Relaxed crystal structures

YNi4Sn2 (P42/mnm), relaxed in r2SCAN:
{"group": "P4_2/mnm", "cell": {"a": 7.486, "c": 4.037}, "sites": [["Y", "2a", 0, 0, 0], ["Ni", "8i", 0.1343, 0.5923, 0], ["Sn", "4f", 0.2821, 0.2821, 0]]}

LaNi4Sn2 (P42/mnm), relaxed in r2SCAN:
{"group": "P4_2/mnm", "cell": {"a": 7.907, "c": 3.851}, "sites": [["La", "2a", 0, 0, 0], ["Ni", "8i", 0.1354, 0.5767, 0], ["Sn", "4f", 0.275, 0.275, 0]]}

YNi4Ga2 (P42/mnm), relaxed in r2SCAN:
{"group": "P4_2/mnm", "cell": {"a": 7.197, "c": 3.773}, "sites": [["Y", "2a", 0, 0, 0], ["Ni", "8i", 0.1496, 0.5871, 0], ["Ga", "4f", 0.2792, 0.2792, 0]]}

CaNi4Zn2 (P42/mnm), relaxed in r2SCAN:
{"group": "P4_2/mnm", "cell": {"a": 7.091, "c": 3.866}, "sites": [["Ca", "2a", 0, 0, 0], ["Ni", "8i", 0.1343, 0.5947, 0], ["Zn", "4f", 0.2784, 0.2784, 0]]}

ScNi4Zn2 (P42/mnm), relaxed in r2SCAN:
{"group": "P4_2/mnm", "cell": {"a": 6.796, "c": 3.948}, "sites": [["Sc", "2a", 0, 0, 0], ["Ni", "8i", 0.133, 0.6067, 0], ["Zn", "4f", 0.2863, 0.2863, 0]]}

SrNi4Ga2 (P42/mnm), relaxed in r2SCAN:
{"group": "P4_2/mnm", "cell": {"a": 7.419, "c": 3.759}, "sites": [["Sr", "2a", 0, 0, 0], ["Ni", "8i", 0.1417, 0.5847, 0], ["Ga", "4f", 0.2735, 0.2735, 0]]}

CaNi4Al2 (P42/mnm), relaxed in r2SCAN:
{"group": "P4_2/mnm", "cell": {"a": 7.187, "c": 3.809}, "sites": [["Ca", "2a", 0, 0, 0], ["Ni", "8i", 0.1423, 0.5906, 0], ["Al", "4f", 0.2756, 0.2756, 0]]}

CaNi4Cd2 (P42/mnm), relaxed in r2SCAN:
{"group": "P4_2/mnm", "cell": {"a": 7.394, "c": 4.108}, "sites": [["Ca", "2a", 0, 0, 0], ["Ni", "8i", 0.1175, 0.5994, 0], ["Cd", "4f", 0.2808, 0.2808, 0]]}

CaNi4Cu2 (P42/mnm), relaxed in r2SCAN:
{"group": "P4_2/mnm", "cell": {"a": 6.977, "c": 3.863}, "sites": [["Ca", "2a", 0, 0, 0], ["Ni", "8i", 0.1342, 0.5973, 0], ["Cu", "4f", 0.2785, 0.2785, 0]]}

YNi4Zn2 (P42/mnm), relaxed in r2SCAN:
{"group": "P4_2/mnm", "cell": {"a": 7.045, "c": 3.879}, "sites": [["Y", "2a", 0, 0, 0], ["Ni", "8i", 0.1391, 0.5944, 0], ["Zn", "4f", 0.2809, 0.2809, 0]]}
